Relaxed structures from a DFT study of SiHBr adsorbed on Si-terminated C54-TiSi2(111)

They can include metastable forms and reference structures, such as a clean host or a free molecule. Learned potentials proposed many of the starting structures, and made any amorphous part.

A slab (BrHSi49Ti24), relaxed in rev-vdW-DF2 with the first 30 atoms held:
75
Lattice="11.8869 0 0 -3.2621 11.4608 0 0 0 22.5" pbc="T T F"
Si 0.07 2.651 6
Si 6.014 2.651 6
Si 2.945 6.471 6
Si 8.889 6.471 6
Si -0.123 10.292 6
Si 5.82 10.292 6
Si 3.042 1.896 6.934
Si 8.986 1.896 6.934
Si -0.026 5.716 6.934
Si 5.917 5.716 6.934
Si 2.849 9.536 6.934
Si 8.792 9.536 6.934
Ti 5.072 0.384 7.256
Ti 11.016 0.384 7.256
Ti 2.004 4.204 7.256
Ti 7.947 4.204 7.256
Ti -1.065 8.024 7.256
Ti 4.879 8.024 7.256
Ti -0.968 3.448 8.19
Ti 4.975 3.448 8.19
Ti 1.907 7.269 8.19
Ti 7.85 7.269 8.19
Ti -1.162 11.089 8.19
Ti 4.782 11.089 8.19
Si 1.062 1.936 8.512
Si 7.005 1.936 8.512
Si 3.937 5.757 8.512
Si 9.88 5.757 8.512
Si 0.868 9.577 8.512
Si 6.812 9.577 8.512
Si 6.866 5.054 9.449
Si 3.994 1.207 9.458
Si 9.94 1.206 9.458
Si 0.932 5.035 9.451
Si -2.143 8.852 9.459
Si 3.794 8.853 9.452
Si 2.929 3.455 9.733
Si 8.854 3.458 9.733
Si -0.145 7.273 9.742
Si 5.787 7.281 9.716
Si 2.716 11.087 9.728
Si 8.674 11.094 9.731
Si -0.022 2.7 10.517
Si 5.891 2.705 10.533
Si 2.821 6.514 10.538
Si -0.248 10.336 10.541
Si 5.694 10.333 10.54
Si 8.781 6.52 10.595
Ti 1.995 1.181 11.136
Ti 7.926 1.174 11.101
Ti -1.052 4.989 11.116
Ti 4.871 5.007 11.133
Ti 1.798 8.817 11.13
Ti 7.733 8.832 11.121
Ti 10.883 0.436 11.898
Ti 4.926 0.451 11.899
Ti 1.862 4.28 11.884
Ti 7.819 4.274 11.934
Ti -1.216 8.08 11.9
Ti 4.73 8.088 11.885
Si 6.702 6.589 12.228
Si 9.716 2.684 12.308
Si 3.807 2.755 12.27
Si 0.711 6.561 12.302
Si -2.32 10.384 12.256
Si 3.617 10.395 12.257
Si 0.189 2.625 12.869
Si 6.141 2.622 12.89
Si 3.057 6.447 12.893
Si 0.013 10.24 12.901
Si 5.947 10.265 12.901
Si 9.011 6.446 13.01
Si 9.111 4.23 14.165
H 10.487 4.495 14.692
Br 7.957 3.741 16.06

A slab (BrHSi49Ti24), relaxed in rev-vdW-DF2 with the first 30 atoms held:
75
Lattice="11.8869 0 0 -3.2621 11.4608 0 0 0 22.5" pbc="T T F"
Si 0.07 2.651 6
Si 6.014 2.651 6
Si 2.945 6.471 6
Si 8.889 6.471 6
Si -0.123 10.292 6
Si 5.82 10.292 6
Si 3.042 1.896 6.934
Si 8.986 1.896 6.934
Si -0.026 5.716 6.934
Si 5.917 5.716 6.934
Si 2.849 9.536 6.934
Si 8.792 9.536 6.934
Ti 5.072 0.384 7.256
Ti 11.016 0.384 7.256
Ti 2.004 4.204 7.256
Ti 7.947 4.204 7.256
Ti -1.065 8.024 7.256
Ti 4.879 8.024 7.256
Ti -0.968 3.448 8.19
Ti 4.975 3.448 8.19
Ti 1.907 7.269 8.19
Ti 7.85 7.269 8.19
Ti -1.162 11.089 8.19
Ti 4.782 11.089 8.19
Si 1.062 1.936 8.512
Si 7.005 1.936 8.512
Si 3.937 5.757 8.512
Si 9.88 5.757 8.512
Si 0.868 9.577 8.512
Si 6.812 9.577 8.512
Si 0.911 5.053 9.44
Si 4.004 1.208 9.46
Si 9.927 1.203 9.455
Si 6.87 5.037 9.455
Si 3.8 8.848 9.457
Si -2.145 8.852 9.457
Si 2.895 3.442 9.71
Si 8.869 3.46 9.731
Si -0.153 7.287 9.733
Si 5.794 7.28 9.729
Si 2.733 11.094 9.737
Si 8.662 11.092 9.729
Si -0.05 2.704 10.542
Si 5.933 2.718 10.521
Si 2.818 6.511 10.533
Si 8.766 6.524 10.542
Si -0.24 10.334 10.543
Si 5.69 10.336 10.545
Ti 1.983 1.173 11.1
Ti 7.934 1.184 11.145
Ti -1.074 5.004 11.146
Ti 4.87 5 11.126
Ti 1.796 8.819 11.136
Ti 7.741 8.829 11.125
Ti 4.941 0.447 11.898
Ti 10.864 0.448 11.9
Ti 1.865 4.272 11.898
Ti 7.8 4.285 11.884
Ti -1.214 8.094 11.899
Ti 4.736 8.089 11.895
Si 3.803 2.733 12.249
Si 9.749 2.77 12.259
Si 0.734 6.569 12.262
Si 6.678 6.577 12.271
Si -2.329 10.397 12.254
Si 3.618 10.383 12.267
Si 0.165 2.582 12.895
Si 6.13 2.63 12.888
Si 9.014 6.441 12.901
Si 3.06 6.453 12.893
Si 5.955 10.248 12.908
Si 0.001 10.278 12.903
Si 2.245 3.243 14.18
H 2.283 1.864 14.769
Br 2.602 4.545 16.009

A slab (BrHSi49Ti24), relaxed in rev-vdW-DF2 with the first 30 atoms held:
75
Lattice="11.8869 0 0 -3.2621 11.4608 0 0 0 22.5" pbc="T T F"
Si 0.07 2.651 6
Si 6.014 2.651 6
Si 2.945 6.471 6
Si 8.889 6.471 6
Si -0.123 10.292 6
Si 5.82 10.292 6
Si 3.042 1.896 6.934
Si 8.986 1.896 6.934
Si -0.026 5.716 6.934
Si 5.917 5.716 6.934
Si 2.849 9.536 6.934
Si 8.792 9.536 6.934
Ti 5.072 0.384 7.256
Ti 11.016 0.384 7.256
Ti 2.004 4.204 7.256
Ti 7.947 4.204 7.256
Ti -1.065 8.024 7.256
Ti 4.879 8.024 7.256
Ti -0.968 3.448 8.19
Ti 4.975 3.448 8.19
Ti 1.907 7.269 8.19
Ti 7.85 7.269 8.19
Ti -1.162 11.089 8.19
Ti 4.782 11.089 8.19
Si 1.062 1.936 8.512
Si 7.005 1.936 8.512
Si 3.937 5.757 8.512
Si 9.88 5.757 8.512
Si 0.868 9.577 8.512
Si 6.812 9.577 8.512
Si 9.923 1.233 9.439
Si 3.995 1.216 9.455
Si 0.925 5.028 9.457
Si 6.867 5.032 9.457
Si -2.133 8.849 9.46
Si 3.789 8.844 9.455
Si 2.919 3.46 9.729
Si 8.859 3.467 9.733
Si -0.142 7.274 9.737
Si 5.787 7.271 9.729
Si 2.732 11.101 9.731
Si 8.645 11.083 9.71
Si -0.056 2.691 10.533
Si 5.891 2.704 10.542
Si 2.815 6.516 10.545
Si 8.772 6.514 10.542
Si 5.699 10.344 10.543
Si -0.204 10.358 10.521
Ti 1.995 1.18 11.126
Ti 7.938 1.184 11.146
Ti -1.079 4.999 11.136
Ti 4.866 5.008 11.124
Ti 1.797 8.824 11.145
Ti 7.733 8.814 11.101
Ti 4.925 0.465 11.885
Ti 10.876 0.453 11.897
Ti 1.861 4.269 11.895
Ti 7.798 4.274 11.898
Ti -1.197 8.088 11.898
Ti 4.726 8.088 11.9
Si -2.335 10.374 12.25
Si 9.746 2.749 12.262
Si 3.803 2.757 12.27
Si 0.742 6.564 12.267
Si 6.682 6.576 12.254
Si 3.613 10.411 12.26
Si 0.185 2.633 12.893
Si 6.139 2.621 12.901
Si 3.08 6.427 12.908
Si 9.011 6.458 12.903
Si 5.916 10.222 12.895
Si -0.009 10.271 12.888
Si 7.994 10.89 14.181
H 8.035 9.512 14.772
Br 11.61 0.733 16.011

A slab (BrHSi49Ti24), relaxed in rev-vdW-DF2 with the first 30 atoms held:
75
Lattice="11.8869 0 0 -3.2621 11.4608 0 0 0 22.5" pbc="T T F"
Si 0.07 2.651 6
Si 6.014 2.651 6
Si 2.945 6.471 6
Si 8.889 6.471 6
Si -0.123 10.292 6
Si 5.82 10.292 6
Si 3.042 1.896 6.934
Si 8.986 1.896 6.934
Si -0.026 5.716 6.934
Si 5.917 5.716 6.934
Si 2.849 9.536 6.934
Si 8.792 9.536 6.934
Ti 5.072 0.384 7.256
Ti 11.016 0.384 7.256
Ti 2.004 4.204 7.256
Ti 7.947 4.204 7.256
Ti -1.065 8.024 7.256
Ti 4.879 8.024 7.256
Ti -0.968 3.448 8.19
Ti 4.975 3.448 8.19
Ti 1.907 7.269 8.19
Ti 7.85 7.269 8.19
Ti -1.162 11.089 8.19
Ti 4.782 11.089 8.19
Si 1.062 1.936 8.512
Si 7.005 1.936 8.512
Si 3.937 5.757 8.512
Si 9.88 5.757 8.512
Si 0.868 9.577 8.512
Si 6.812 9.577 8.512
Si -2.159 8.874 9.434
Si 3.994 1.21 9.46
Si 9.933 1.212 9.457
Si 0.933 5.03 9.459
Si 6.864 5.028 9.454
Si 3.803 8.852 9.456
Si 2.926 3.455 9.74
Si 8.859 3.455 9.731
Si -0.156 7.267 9.715
Si 5.8 7.275 9.729
Si 2.725 11.094 9.732
Si 8.668 11.105 9.734
Si -0.045 2.691 10.54
Si 5.885 2.697 10.543
Si 2.846 6.526 10.531
Si -0.244 10.33 10.538
Si 5.692 10.346 10.539
Si 8.784 6.539 10.573
Ti 1.988 1.174 11.139
Ti 7.93 1.185 11.126
Ti -1.08 4.988 11.105
Ti 4.872 5.005 11.143
Ti 1.803 8.819 11.123
Ti 7.728 8.83 11.122
Ti 4.93 0.443 11.899
Ti 10.868 0.449 11.896
Ti 1.864 4.268 11.901
Ti 7.796 4.253 11.907
Ti -1.189 8.084 11.895
Ti 4.74 8.092 11.891
Si 0.725 6.553 12.238
Si 6.711 6.587 12.246
Si 3.809 2.744 12.265
Si 9.753 2.744 12.253
Si -2.347 10.379 12.252
Si 3.612 10.39 12.27
Si 0.191 2.632 12.903
Si 6.144 2.598 12.906
Si 9.027 6.296 12.939
Si 3.046 6.452 12.893
Si 5.95 10.25 12.897
Si -0.006 10.262 12.894
Si -1.263 7.59 14.332
H -1.966 8.381 15.4
Br -0.268 5.99 15.604

A slab (BrHSi49Ti24), relaxed in rev-vdW-DF2 with the first 30 atoms held:
75
Lattice="11.8869 0 0 -3.2621 11.4608 0 0 0 22.5" pbc="T T F"
Si 0.07 2.651 6
Si 6.014 2.651 6
Si 2.945 6.471 6
Si 8.889 6.471 6
Si -0.123 10.292 6
Si 5.82 10.292 6
Si 3.042 1.896 6.934
Si 8.986 1.896 6.934
Si -0.026 5.716 6.934
Si 5.917 5.716 6.934
Si 2.849 9.536 6.934
Si 8.792 9.536 6.934
Ti 5.072 0.384 7.256
Ti 11.016 0.384 7.256
Ti 2.004 4.204 7.256
Ti 7.947 4.204 7.256
Ti -1.065 8.024 7.256
Ti 4.879 8.024 7.256
Ti -0.968 3.448 8.19
Ti 4.975 3.448 8.19
Ti 1.907 7.269 8.19
Ti 7.85 7.269 8.19
Ti -1.162 11.089 8.19
Ti 4.782 11.089 8.19
Si 1.062 1.936 8.512
Si 7.005 1.936 8.512
Si 3.937 5.757 8.512
Si 9.88 5.757 8.512
Si 0.868 9.577 8.512
Si 6.812 9.577 8.512
Si 3.992 1.219 9.476
Si 9.935 1.218 9.455
Si 0.922 5.035 9.454
Si 6.878 5.022 9.458
Si -2.148 8.849 9.452
Si 3.814 8.853 9.451
Si 2.923 3.462 9.728
Si 8.87 3.456 9.736
Si -0.15 7.284 9.727
Si 5.797 7.264 9.731
Si 8.644 11.098 9.694
Si 2.731 11.092 9.755
Si 5.901 2.695 10.534
Si 2.83 6.518 10.536
Si 5.696 10.342 10.541
Si -0.042 2.7 10.565
Si 8.761 6.513 10.551
Si -0.218 10.358 10.575
Ti 7.947 1.179 11.145
Ti -1.079 5.005 11.126
Ti 4.874 5.012 11.121
Ti 1.822 8.825 11.117
Ti 7.723 8.817 11.121
Ti 1.996 1.197 11.22
Ti 4.897 0.42 11.925
Ti 10.88 0.426 11.895
Ti 1.875 4.285 11.883
Ti 7.814 4.25 11.903
Ti -1.197 8.053 11.908
Ti 4.744 8.09 11.889
Si -2.241 10.342 12.063
Si 3.857 2.797 12.219
Si 0.769 6.554 12.231
Si 9.791 2.741 12.253
Si 6.703 6.561 12.262
Si 3.614 10.38 12.291
Si 0.25 2.6 12.932
Si 6.167 2.576 12.896
Si 3.106 6.428 12.899
Si 9.039 6.396 12.915
Si 5.95 10.25 12.902
Si 0.226 9.91 12.98
Si 2.481 0.584 13.733
H -1.659 11.323 14.72
Br 3.471 1.945 15.35
